Relaxed point defects in GaInTeSe (P63mc)

Each is one defect in a periodic cell, named by the atoms that it adds and removes. Nearby atoms may have rearranged, and its site needn't be the most stable one. Unless it was free, the lattice is the bulk crystal's, which may come from another functional.

In in place of one Se atom (Ga14In15Se13Te14, charge +1), relaxed in r2SCAN+rVV10:
56
Lattice="8.0987 7.0137 0 -2.0247 10.5205 0 0 0 16.7769" pbc="T T T"
Te -0.072 2.361 1.62
Te 2.016 12.869 1.634
Te 1.984 5.837 1.676
Te 6.056 5.889 1.671
Te 0.002 9.377 1.658
Te 4.022 9.36 1.732
Te 6.029 12.875 1.727
Ga 1.969 3.471 2.893
Ga -0.03 7.05 2.944
Ga 8.084 7.057 2.926
Ga 3.98 14.087 2.938
Ga 3.99 6.997 2.951
Ga 6.057 10.524 2.974
Ga 1.986 10.569 2.958
In 0.285 0.288 5.545
In 1.928 3.079 5.508
In -0.037 6.981 5.546
In 4.018 14.253 5.536
In 3.949 6.915 5.561
In 1.998 10.566 5.571
In 5.848 10.599 5.626
Se 1.885 5.559 6.721
Se 6.188 6.114 6.756
Se 0.032 9.319 6.831
Se 3.883 9.254 6.827
Se 2.093 12.927 6.824
Se 5.954 12.988 6.796
In -0.426 2.633 7.587
Te 4.095 4.644 9.901
Te 2.058 8.151 9.892
Te 0.033 11.673 9.907
Te 4.11 11.669 9.919
Te 6.1 15.186 9.906
Te 0.041 4.61 10.009
Te 6.15 8.176 9.989
Ga 2.125 3.453 11.234
Ga 4.043 6.947 11.188
Ga 0.036 7.065 11.196
Ga -1.929 10.473 11.229
Ga 2.105 10.486 11.173
Ga 4.103 14.009 11.205
Ga 6.08 10.507 11.279
In 2.088 3.471 13.847
In 0.047 6.97 13.815
In 4.118 6.984 13.807
In -1.963 10.487 13.838
In 2.069 10.501 13.798
In 4.1 13.993 13.819
In 6.109 10.492 13.881
Se 2.075 8.153 15.035
Se 0.053 4.651 15.084
Se 4.105 4.658 15.08
Se 6.12 8.137 15.086
Se 0.053 11.654 15.092
Se 4.071 11.662 15.096
Se 6.124 15.156 15.076

In in place of one Se atom (Ga14In15Se13Te14, charge +3), relaxed in r2SCAN+rVV10:
56
Lattice="8.0987 7.0137 0 -2.0247 10.5205 0 0 0 16.7769" pbc="T T T"
Te -0.019 2.344 1.505
Te 2.009 5.876 1.64
Te 0.031 9.348 1.649
Te 6.045 5.828 1.665
Te 4.041 9.342 1.688
Te 2.058 12.852 1.683
Te 6.058 12.88 1.69
Ga -0.009 0.048 2.759
Ga 1.968 3.493 2.754
Ga 6.107 10.502 2.829
Ga -0.015 7.029 2.941
Ga 4.021 7.003 2.948
Ga 2.017 10.523 2.96
Ga 4.039 14.046 2.984
In 2.134 3.584 5.38
In 6.092 17.376 5.383
In 5.988 10.547 5.471
In -0.011 7.003 5.556
In 4.04 6.994 5.564
In 2.013 10.532 5.576
In 4.073 14.04 5.609
Se 1.986 5.784 6.828
Se 6.127 5.918 6.839
Se 4.076 9.328 6.834
Se -0.043 9.388 6.832
Se 1.961 12.902 6.814
Se 6.103 12.81 6.855
In -0.104 2.334 7.89
Te 4.048 4.654 9.929
Te 2.024 8.185 9.886
Te 4.063 11.709 9.95
Te 6.043 15.205 9.942
Te -0.011 4.637 10.038
Te -0.051 11.704 9.997
Te 6.103 8.201 10.056
Ga 3.968 6.95 11.217
Ga 0 7.116 11.214
Ga 2.103 10.485 11.202
Ga 2.074 3.516 11.289
Ga -2.007 10.461 11.314
Ga 6.03 10.549 11.325
Ga 4.05 14.033 11.26
In 0.004 7 13.847
In 4.07 7.018 13.849
In 2.014 10.539 13.839
In 2.04 3.509 13.897
In -2.012 10.502 13.919
In 6.056 10.533 13.93
In 4.056 14.026 13.875
Se 0.003 4.688 15.122
Se 4.058 4.695 15.119
Se 2.026 8.193 15.062
Se 6.067 8.173 15.124
Se 0.014 11.687 15.128
Se 4.01 11.692 15.139
Se 6.088 15.167 15.134

In in place of one Se atom (Ga14In15Se13Te14, charge -1), relaxed in r2SCAN+rVV10:
56
Lattice="8.0987 7.0137 0 -2.0247 10.5205 0 0 0 16.7769" pbc="T T T"
Te -0.115 2.397 1.518
Te 1.959 5.868 1.597
Te 6.01 5.903 1.575
Te -0.021 9.385 1.587
Te 4.009 9.379 1.649
Te 2.015 12.883 1.574
Te 6.026 12.895 1.645
Ga 1.937 3.492 2.797
Ga 8.048 7.084 2.812
Ga 3.962 7.024 2.878
Ga -0.06 7.061 2.889
Ga 1.975 10.571 2.885
Ga 3.992 14.111 2.861
Ga 6.007 10.553 3.016
In 0.284 0.369 5.396
In 1.819 3.069 5.382
In 3.945 6.938 5.497
In -0.042 6.997 5.502
In 2.05 10.571 5.504
In 4.07 14.246 5.465
In 6.182 10.438 5.685
Se 1.885 5.543 6.635
Se 6.22 6.148 6.646
Se 0.021 9.359 6.722
Se 2.063 12.969 6.685
Se 5.968 12.962 6.726
Se 3.922 9.265 6.751
In -0.188 2.415 7.765
Te 4.082 4.666 10.001
Te 2.026 8.148 10.026
Te 0.062 11.646 10.008
Te 4.081 11.656 10.002
Te 6.089 15.189 10.015
Te 0.029 4.69 10.068
Te 6.057 8.143 10.096
Ga 2.089 3.468 11.271
Ga 0.017 7.043 11.341
Ga 4.001 6.967 11.345
Ga -1.969 10.496 11.295
Ga 2.09 10.484 11.331
Ga 6.093 10.516 11.309
Ga 4.082 13.997 11.275
In 2.073 3.463 13.884
In -1.979 10.489 13.904
In 6.101 10.505 13.916
In 4.085 13.988 13.894
In 0.045 7.018 13.952
In 4.04 6.962 13.951
In 2.102 10.466 13.951
Se 0.047 4.644 15.14
Se 6.096 8.148 15.133
Se 4.078 4.61 15.176
Se 0.039 11.657 15.158
Se 4.104 11.678 15.205
Se 6.076 15.177 15.177
Se 2.057 8.151 15.256

In in place of one Se atom (Ga14In15Se13Te14, charge -3), relaxed in r2SCAN+rVV10:
56
Lattice="8.0987 7.0137 0 -2.0247 10.5205 0 0 0 16.7769" pbc="T T T"
Te 2.01 5.82 1.649
Te 6.061 5.887 1.599
Te 4.056 9.396 1.622
Te 1.981 12.857 1.58
Te 6.072 12.853 1.617
Te -0.021 2.353 1.745
Te -0.059 9.38 1.653
Ga 4.006 14.044 2.804
Ga -0.023 7.023 2.882
Ga 4.021 7.049 2.867
Ga 1.994 10.535 2.871
Ga 2.028 3.498 3.079
Ga 8.035 7.016 3.087
Ga 6.032 10.55 3.082
In 4 14.047 5.397
In -0.002 6.999 5.481
In 4.037 7.078 5.476
In 1.971 10.531 5.48
In 1.848 3.368 5.753
In 8.019 7.23 5.758
In 6.236 10.46 5.754
Se 5.94 5.766 6.734
Se 2.059 5.908 6.708
Se 0.011 9.292 6.718
Se 3.953 9.387 6.744
Se 2.126 12.824 6.746
Se 6.015 13.006 6.71
In -0.029 2.353 7.56
Te 0.031 4.672 9.894
Te 6.08 8.171 9.915
Te 0.02 11.675 9.917
Te 4.062 4.701 10.005
Te 2 8.148 10.03
Te 4.07 11.674 9.98
Te 6.092 15.189 10.001
Ga 2.044 3.492 11.201
Ga -2.008 10.526 11.205
Ga 6.128 10.514 11.193
Ga 4.068 14.018 11.233
Ga 0.013 6.952 11.326
Ga 4.058 7.063 11.313
Ga 2.042 10.503 11.279
In 2.029 3.486 13.82
In -2.01 10.517 13.819
In 6.118 10.512 13.814
In 4.071 14.001 13.844
In 3.995 6.987 13.929
In 0.064 7.058 13.946
In 2.092 10.444 13.905
Se 0.023 4.646 15.124
Se 4.053 4.6 15.125
Se 6.091 8.18 15.09
Se 0.017 11.668 15.086
Se 4.116 11.678 15.128
Se 6.046 15.213 15.127
Se 2.054 8.18 15.323

In in place of one Se atom (Ga14In15Se13Te14, charge +2, atomic moments summing to 0.6 μB), relaxed in r2SCAN+rVV10:
56
Lattice="8.0987 7.0137 0 -2.0247 10.5205 0 0 0 16.7769" pbc="T T T"
Te -0.024 2.354 1.42
Te 6.036 5.834 1.632
Te 1.994 5.889 1.612
Te 0.029 9.352 1.632
Te 6.062 12.895 1.64
Te 4.033 9.328 1.652
Te 2.056 12.848 1.657
Ga 1.956 3.495 2.712
Ga 8.082 7.086 2.709
Ga 6.1 10.51 2.783
Ga -0.028 7.034 2.928
Ga 4.011 6.994 2.929
Ga 2.026 10.519 2.94
Ga 4.043 14.047 2.943
In 0.005 0.01 5.335
In 1.923 3.505 5.342
In 6.197 10.443 5.426
In -0.047 7.036 5.544
In 4.02 6.966 5.543
In 2.048 10.542 5.557
In 4.069 14.04 5.565
Se 1.908 12.937 6.728
Se 1.949 5.764 6.771
Se 6.153 5.935 6.776
Se 4.13 9.329 6.753
Se -0.066 9.442 6.77
Se 6.086 12.775 6.787
In -0.04 2.311 7.973
Te 2.019 8.176 9.936
Te 4.054 4.662 9.959
Te 4.062 11.703 9.969
Te 6.052 15.202 9.974
Te -0.001 4.678 10.087
Te 6.062 8.178 10.108
Te 0.012 11.676 10.078
Ga 2.084 3.521 11.314
Ga 3.956 6.948 11.282
Ga 0 7.116 11.278
Ga -2.008 10.464 11.332
Ga 2.134 10.466 11.273
Ga 6.036 10.55 11.333
Ga 4.052 14.027 11.277
In 2.046 3.508 13.918
In 0.01 7.024 13.902
In 4.041 6.998 13.902
In -2.018 10.5 13.932
In 2.046 10.516 13.895
In 6.059 10.535 13.937
In 4.054 14.021 13.896
Se 0.006 4.687 15.14
Se 6.058 8.173 15.136
Se 0.018 11.678 15.139
Se 4.06 4.672 15.167
Se 2.028 8.188 15.156
Se 4.034 11.696 15.181
Se 6.073 15.176 15.168

In in place of one Se atom (Ga14In15Se13Te14, charge -2, atomic moments summing to 0.6 μB), relaxed in r2SCAN+rVV10:
56
Lattice="8.0987 7.0137 0 -2.0247 10.5205 0 0 0 16.7769" pbc="T T T"
Te -0.078 2.389 1.607
Te 1.974 5.859 1.627
Te 6.015 5.901 1.578
Te -0.046 9.391 1.61
Te 4.018 9.392 1.617
Te 1.98 12.872 1.565
Te 6.031 12.885 1.63
Ga 3.976 14.082 2.826
Ga 1.968 3.5 2.925
Ga -0.059 7.052 2.884
Ga 3.984 7.053 2.877
Ga 8.031 7.064 2.915
Ga 1.978 10.558 2.87
Ga 6.003 10.553 3.034
In 4.015 14.143 5.426
In 0.08 0.333 5.544
In -0.04 7.009 5.489
In 3.969 7.018 5.49
In 1.99 10.561 5.484
In 1.803 3.206 5.555
In 6.19 10.43 5.71
Se 1.966 5.739 6.662
Se 6.076 5.952 6.675
Se -0.011 9.342 6.706
Se 3.914 9.339 6.747
Se 2.08 12.903 6.715
Se 5.981 12.974 6.707
In -0.086 2.4 7.638
Te 0.044 4.683 10.004
Te 4.087 4.675 10.012
Te 2.032 8.14 10.032
Te 6.08 8.148 10.012
Te 0.058 11.65 9.979
Te 4.088 11.662 9.996
Te 6.107 15.181 10.02
Ga 2.082 3.472 11.25
Ga 0.035 6.997 11.344
Ga 4.048 7.005 11.336
Ga -1.976 10.505 11.263
Ga 2.086 10.482 11.314
Ga 6.12 10.506 11.257
Ga 4.09 14 11.268
In 2.067 3.466 13.865
In 4.038 6.967 13.948
In 2.109 10.449 13.937
In -1.981 10.496 13.875
In 6.124 10.498 13.872
In 4.091 13.988 13.883
In 0.064 7.027 13.958
Se 0.048 4.639 15.141
Se 6.108 8.157 15.126
Se 0.042 11.655 15.135
Se 4.079 4.601 15.162
Se 4.123 11.668 15.173
Se 6.076 15.187 15.164
Se 2.068 8.155 15.29

In in place of one Te atom (Ga14In15Se14Te13, charge +1), relaxed in r2SCAN+rVV10:
56
Lattice="8.0987 7.0137 0 -2.0247 10.5205 0 0 0 16.7769" pbc="T T T"
In -0.075 2.702 1.176
Te 6.107 6.08 1.547
Te 3.836 9.361 1.502
Te 2.179 12.957 1.52
Te 6.051 12.985 1.548
Te 1.997 5.824 1.582
Te -0.056 9.461 1.577
Ga 5.935 10.492 2.572
Ga 2.047 3.319 2.679
Ga 0.001 7.027 2.844
Ga 3.997 7.069 2.845
Ga 1.981 10.637 2.853
Ga 4.096 14.201 2.856
Ga 6.088 17.326 3.055
In 6.034 10.548 5.226
In 2.018 3.519 5.319
In -0.013 7.071 5.454
In 4.021 7.069 5.457
In 2.013 10.604 5.461
In 4.031 14.13 5.467
In -0.01 0.09 5.665
Se 2.01 5.835 6.647
Se 4.068 9.432 6.649
Se 6.048 12.848 6.605
Se -0.044 2.495 6.659
Se 2.003 12.946 6.694
Se 6.034 5.913 6.787
Se 0.032 9.39 6.764
Te 0.019 4.646 10.061
Te 4.065 4.672 10.1
Te 6.094 8.154 10.067
Te 0.015 11.668 10.069
Te 4.051 11.655 10.076
Te 6.103 15.154 10.115
Te 2.031 8.142 10.156
Ga 2.047 3.482 11.341
Ga -1.996 10.499 11.34
Ga 6.104 10.495 11.322
Ga 4.065 13.988 11.349
Ga 0.018 6.93 11.398
Ga 4.107 7.001 11.385
Ga 2.032 10.508 11.37
In -1.986 10.502 13.95
In 6.087 10.49 13.934
In 2.06 3.472 13.961
In 0.009 6.959 14.027
In 4.087 6.991 14.004
In 2.043 10.502 13.988
In 4.074 13.995 13.958
Se 4.074 4.648 15.232
Se 2.03 8.151 15.233
Se 4.081 11.656 15.222
Se 6.082 15.182 15.226
Se 0.01 4.539 15.318
Se 6.141 8.193 15.255
Se -0.003 11.684 15.267

In in place of one Te atom (Ga14In15Se14Te13, charge +3), relaxed in r2SCAN+rVV10:
56
Lattice="8.0987 7.0137 0 -2.0247 10.5205 0 0 0 16.7769" pbc="T T T"
In -0.068 2.42 0.435
Te 2.002 5.834 1.541
Te 6.115 5.901 1.515
Te 4.043 9.304 1.531
Te -0.013 9.389 1.54
Te 2.012 12.894 1.545
Te 6.107 12.861 1.52
Ga 4.076 14.049 2.842
Ga -0.007 7.002 2.871
Ga 4.071 6.99 2.863
Ga 2.013 10.548 2.854
Ga 5.908 10.592 2.877
Ga 2.245 3.658 2.978
Ga 6.082 17.178 3.028
In 0.008 7.008 5.484
In 4.055 6.988 5.475
In 2.032 10.506 5.462
In 6.115 10.479 5.509
In 4.064 14.025 5.466
In 2.007 3.485 5.592
In -2.012 10.505 5.633
Se 2.03 5.848 6.746
Se 4.067 9.338 6.697
Se 2.056 12.843 6.714
Se 6.081 12.83 6.701
Se 0.001 2.328 6.805
Se 6.063 5.813 6.763
Se 0.051 9.327 6.767
Te 6.066 8.206 10.04
Te -0.012 4.709 10.053
Te 4.049 4.737 10.08
Te 0.003 11.72 10.053
Te 4.005 11.717 10.068
Te 6.076 15.208 10.073
Te 2.017 8.215 10.154
Ga 0.007 0.027 11.287
Ga 2.032 3.542 11.294
Ga 6.06 10.544 11.274
Ga 4.045 14.053 11.329
Ga -0.009 7.008 11.355
Ga 4.092 7.063 11.363
Ga 1.999 10.571 11.369
In 0.006 0.008 13.89
In 2.059 3.563 13.895
In 6.027 10.584 13.87
In 4.045 14.065 13.934
In 4.018 7.027 13.985
In -0.015 7.101 13.973
In 2.043 10.559 13.999
Se -0.019 4.638 15.208
Se 4.048 4.704 15.235
Se 6.136 8.273 15.219
Se 4.052 11.734 15.234
Se 6.052 15.242 15.223
Se 2.011 8.222 15.259
Se -0.093 11.785 15.263

In in place of one Te atom (Ga14In15Se14Te13, charge -1), loosely relaxed in r2SCAN+rVV10:
56
Lattice="8.0987 7.0137 0 -2.0247 10.5205 0 0 0 16.7769" pbc="T T T"
In -0.035 2.62 0.636
Te 3.931 9.24 1.667
Te 2.1 12.906 1.723
Te 1.878 5.528 1.785
Te 6.256 6.098 1.791
Te -0.102 9.476 1.801
Te 6.036 12.72 1.765
Ga 6.27 10.059 2.815
Ga 3.972 6.886 2.898
Ga -0.061 6.997 2.906
Ga 2.036 10.52 2.948
Ga 1.812 2.947 2.967
Ga 4.131 14.139 2.95
Ga 0.116 0.763 3.06
In -0.054 7.022 5.515
In 3.98 7.004 5.517
In 6.02 10.481 5.46
In 1.939 3.439 5.576
In 8.07 7.158 5.615
In 2.019 10.544 5.558
In 4.034 14.074 5.551
Se 1.972 5.826 6.779
Se 6.044 5.897 6.798
Se 4.003 9.322 6.823
Se -0.029 9.365 6.788
Se 6.04 12.849 6.777
Se 2.031 12.884 6.831
Se -0.079 2.426 6.989
Te 0.032 4.71 9.991
Te 4.079 4.7 9.986
Te 2.052 8.203 9.962
Te 6.082 8.186 9.991
Te 0.028 11.695 9.995
Te 4.075 11.713 9.974
Te 6.084 15.225 9.965
Ga 2.066 3.521 11.239
Ga 0.031 7.058 11.23
Ga 6.108 10.536 11.225
Ga 4.067 7.03 11.266
Ga -1.999 10.534 11.253
Ga 2.073 10.53 11.256
Ga 4.09 14.041 11.258
In 2.077 3.536 13.847
In 0.009 7.108 13.832
In 6.085 10.561 13.827
In 4.041 7.029 13.879
In -1.998 10.541 13.862
In 2.08 10.53 13.872
In 4.083 14.055 13.874
Se 0.021 4.744 15.052
Se 4.076 4.697 15.148
Se 6.09 8.224 15.11
Se 0.036 11.715 15.114
Se 4.089 11.716 15.139
Se 6.086 15.236 15.148
Se 2.027 8.199 15.151

In in place of one Te atom (Ga14In15Se14Te13, charge -3), loosely relaxed in r2SCAN+rVV10:
56
Lattice="8.0987 7.0137 0 -2.0247 10.5205 0 0 0 16.7769" pbc="T T T"
In -0.023 2.402 0.798
Te 4.055 9.431 1.746
Te 2.034 5.846 1.763
Te 6.047 5.873 1.77
Te -0.047 9.382 1.767
Te 2.022 12.89 1.757
Te 6.036 12.907 1.781
Ga 1.631 3.278 2.745
Ga 6.445 10.33 2.749
Ga -0.049 0.513 2.75
Ga -0.008 7.042 2.935
Ga 4.012 7.083 2.946
Ga 1.993 10.546 2.945
Ga 4.009 14.076 3.002
In 1.962 3.486 5.412
In 8.056 7.08 5.405
In 6.084 10.514 5.415
In -0.026 7.051 5.547
In 4.013 7.046 5.564
In 2.006 10.548 5.563
In 4.011 14.062 5.604
Se 1.995 5.839 6.801
Se 6.059 5.899 6.838
Se -0.046 9.396 6.808
Se 4.045 9.397 6.833
Se 1.98 12.886 6.848
Se 6.063 12.865 6.81
Se -0.024 2.363 6.856
Te 2.049 8.168 9.907
Te 0.027 4.667 9.98
Te 4.065 4.653 9.988
Te 6.089 8.173 9.995
Te 0.023 11.671 10.009
Te 4.093 11.688 9.992
Te 6.077 15.203 9.981
Ga 0.043 7.026 11.237
Ga 2.08 10.476 11.248
Ga 2.047 3.496 11.273
Ga 4.05 7.002 11.258
Ga -2.004 10.515 11.279
Ga 6.122 10.508 11.276
Ga 4.081 14.021 11.271
In 2.046 3.516 13.893
In 0.018 7.008 13.861
In 4.069 7.045 13.882
In -2.006 10.531 13.901
In 2.062 10.506 13.872
In 6.125 10.521 13.901
In 4.076 14.028 13.887
Se 4.068 4.679 15.134
Se 2.022 8.174 15.144
Se 0.036 11.689 15.149
Se 4.091 11.685 15.139
Se 6.088 15.206 15.142
Se 0.031 4.689 15.188
Se 6.099 8.19 15.194

In in place of one Te atom (Ga14In15Se14Te13, charge +2, atomic moments summing to 0.5 μB), relaxed in r2SCAN+rVV10:
56
Lattice="8.0987 7.0137 0 -2.0247 10.5205 0 0 0 16.7769" pbc="T T T"
In -0.013 2.751 0.865
Te 1.986 5.875 1.533
Te 6.098 6 1.501
Te 3.942 9.352 1.499
Te -0.057 9.456 1.536
Te 2.085 12.937 1.506
Te 6.07 12.933 1.51
Ga 2.064 3.494 2.746
Ga 5.999 10.512 2.684
Ga -0.027 7.042 2.833
Ga 4.03 7.047 2.832
Ga 1.994 10.607 2.82
Ga 4.073 14.133 2.821
Ga 6.054 17.247 3.028
In 6.072 10.529 5.337
In 1.978 3.515 5.392
In 4.028 7.042 5.445
In -0.02 7.064 5.447
In 2.007 10.566 5.427
In 4.038 14.095 5.439
In 8.082 7.059 5.634
Se 4.059 9.405 6.641
Se 2.001 12.918 6.647
Se 6.052 12.85 6.628
Se -0.03 2.423 6.709
Se 2.003 5.845 6.654
Se 0.03 9.377 6.748
Se 6.03 5.874 6.761
Te 0.012 4.65 10.081
Te 4.064 4.68 10.111
Te 6.093 8.154 10.078
Te 0.02 11.666 10.079
Te 4.036 11.66 10.099
Te 6.104 15.157 10.131
Te 2.04 8.154 10.187
Ga 2.049 3.481 11.334
Ga -1.994 10.504 11.347
Ga 6.092 10.493 11.323
Ga 0.021 6.936 11.399
Ga 4.116 7.004 11.402
Ga 2.022 10.518 11.399
Ga 4.063 13.996 11.363
In 2.078 3.486 13.948
In 6.049 10.499 13.931
In 0.008 7.018 14.028
In 4.086 7.008 14.028
In -1.994 10.516 13.96
In 2.035 10.529 14.026
In 4.073 14.016 13.972
Se 6.08 15.201 15.248
Se 0.002 4.554 15.277
Se 4.069 4.664 15.25
Se 2.032 8.177 15.263
Se 6.155 8.224 15.29
Se -0.04 11.726 15.304
Se 4.074 11.683 15.251

In in place of one Te atom (Ga14In15Se14Te13, charge -2, atomic moments summing to 0.6 μB), loosely relaxed in r2SCAN+rVV10:
56
Lattice="8.0987 7.0137 0 -2.0247 10.5205 0 0 0 16.7769" pbc="T T T"
In -0.041 2.466 0.741
Te 3.984 9.364 1.698
Te 2.048 12.925 1.742
Te 1.95 5.71 1.759
Te 6.141 6.02 1.783
Te -0.075 9.439 1.771
Te 6.027 12.853 1.764
Ga 6.352 10.238 2.763
Ga 0.064 0.602 2.93
Ga 1.691 3.114 2.859
Ga -0.033 7.034 2.921
Ga 3.962 7.015 2.915
Ga 2.009 10.56 2.941
Ga 4.062 14.146 2.967
In 6.042 10.509 5.426
In 1.946 3.474 5.496
In -0.043 7.046 5.534
In 3.989 7.042 5.536
In 8.064 7.124 5.538
In 2.007 10.559 5.558
In 4.016 14.083 5.573
Se 1.982 5.844 6.79
Se 6.039 5.909 6.822
Se -0.031 9.386 6.81
Se 4.018 9.374 6.826
Se 2.002 12.897 6.838
Se 6.044 12.869 6.788
Se -0.062 2.409 6.921
Te 2.059 8.161 9.937
Te 0.031 4.671 9.984
Te 4.072 4.661 9.988
Te 6.097 8.172 9.987
Te 0.03 11.672 9.999
Te 4.093 11.691 9.982
Te 6.091 15.203 9.974
Ga 0.043 7.022 11.237
Ga 2.083 10.485 11.243
Ga 2.057 3.494 11.264
Ga 4.076 7.001 11.257
Ga -1.995 10.514 11.267
Ga 6.118 10.51 11.256
Ga 4.091 14.025 11.262
In 2.066 3.51 13.881
In 0.022 7.044 13.852
In 4.055 7.018 13.875
In -1.993 10.523 13.885
In 2.079 10.503 13.865
In 6.11 10.528 13.871
In 4.086 14.025 13.881
Se 0.03 4.706 15.125
Se 4.082 4.675 15.143
Se 2.033 8.175 15.149
Se 6.092 8.187 15.142
Se 0.051 11.683 15.132
Se 4.092 11.687 15.141
Se 6.093 15.206 15.146

Ga in place of one Se atom (Ga33In32Se31Te32, charge -3), relaxed in r2SCAN+rVV10:
128
Lattice="16.1974 0 0 8.0987 14.0274 0 0 0 16.7769" pbc="T T T"
Te 8.076 2.35 1.631
Te 6.045 5.854 1.619
Te 10.109 5.852 1.618
Te 8.072 9.378 1.608
Te 12.123 9.365 1.628
Te 20.221 9.365 1.623
Te 3.975 2.367 1.691
Te 12.169 2.36 1.676
Te 14.167 5.81 1.689
Te 18.185 5.805 1.689
Te 16.171 9.343 1.663
Te 10.054 12.921 1.694
Te 14.132 12.879 1.661
Te 18.206 12.873 1.658
Te 22.271 12.916 1.685
Te 16.172 2.361 1.837
Ga 4.004 0.028 2.944
Ga 8.073 0.017 2.908
Ga 12.133 0.031 2.942
Ga 6.034 3.508 2.886
Ga 10.122 3.507 2.887
Ga 8.078 7.035 2.87
Ga 12.146 7.021 2.887
Ga 16.178 7.001 2.946
Ga 20.203 7.02 2.884
Ga 14.146 10.532 2.904
Ga 18.2 10.529 2.904
Ga 10.099 10.562 2.88
Ga 22.242 10.562 2.877
Ga 16.16 0.028 3.196
Ga 14.14 3.521 3.196
Ga 18.196 3.519 3.204
In 8.073 0.021 5.521
In 6.047 3.51 5.49
In 10.119 3.516 5.492
In 8.078 7.032 5.482
In 12.142 7.027 5.492
In 20.213 7.021 5.488
In 14.144 10.531 5.516
In 18.205 10.526 5.516
In 10.105 10.551 5.484
In 22.242 10.552 5.48
In 4.009 0.022 5.558
In 12.131 0.025 5.557
In 16.175 7.006 5.562
In 16.16 0.318 5.869
In 14.408 3.364 5.872
In 17.952 3.377 5.88
Se 6.062 5.864 6.74
Se 10.093 5.867 6.744
Se 8.073 9.363 6.735
Se 20.236 9.358 6.747
Se 4.134 2.335 6.813
Se 12.021 2.332 6.821
Se 8.081 2.365 6.751
Se 14.108 5.945 6.809
Se 18.241 5.959 6.819
Se 12.115 9.362 6.751
Se 16.172 9.387 6.772
Se 10.151 12.797 6.8
Se 22.179 12.794 6.806
Se 14.167 12.859 6.774
Se 18.174 12.854 6.771
Ga 16.184 2.356 7.564
Te 14.216 1.175 9.817
Te 16.219 4.674 9.83
Te 2.053 1.165 9.851
Te 6.107 1.145 9.984
Te 10.141 1.136 9.998
Te 4.088 4.681 9.956
Te 8.124 4.664 9.966
Te 12.154 4.681 9.95
Te 6.093 8.185 9.966
Te 10.149 8.183 9.964
Te 14.212 8.198 9.983
Te 18.227 8.205 9.997
Te 8.119 11.672 9.954
Te 12.184 11.694 9.975
Te 16.215 11.686 10.029
Te 20.248 11.696 9.989
Ga 0.021 0.03 11.143
Ga 2.016 3.493 11.14
Ga 14.222 3.488 11.135
Ga 4.037 0.026 11.242
Ga 12.233 0.032 11.239
Ga 6.095 3.489 11.228
Ga 10.15 3.486 11.227
Ga 4.058 7.017 11.225
Ga 8.12 7.009 11.222
Ga 12.186 7.016 11.222
Ga 16.224 6.954 11.242
Ga 6.082 10.528 11.228
Ga 10.154 10.528 11.225
Ga 8.116 0.004 11.285
Ga 14.177 10.517 11.276
Ga 18.253 10.524 11.286
In 16.212 0.03 13.77
In 2.02 3.493 13.766
In 6.093 3.491 13.841
In 10.147 3.492 13.84
In 14.219 3.487 13.763
In 4.063 7.014 13.837
In 8.121 7.009 13.833
In 12.181 7.013 13.835
In 6.083 10.525 13.841
In 10.153 10.527 13.838
In 8.115 0.002 13.89
In 16.217 7.026 13.856
In 14.185 10.521 13.884
In 18.251 10.521 13.891
In 12.193 14.012 13.855
In 20.251 14.012 13.855
Se 2.033 1.177 15.061
Se 10.142 1.181 15.143
Se 14.209 1.181 15.075
Se 4.04 4.657 15.059
Se 8.12 4.677 15.096
Se 12.202 4.656 15.056
Se 16.217 4.651 15.071
Se 6.1 8.178 15.095
Se 10.144 8.181 15.091
Se 14.179 8.177 15.137
Se 18.257 8.174 15.137
Se 8.119 11.725 15.056
Se 12.152 11.684 15.147
Se 16.216 11.688 15.15
Se 6.094 1.184 15.15
Se 20.283 11.681 15.154
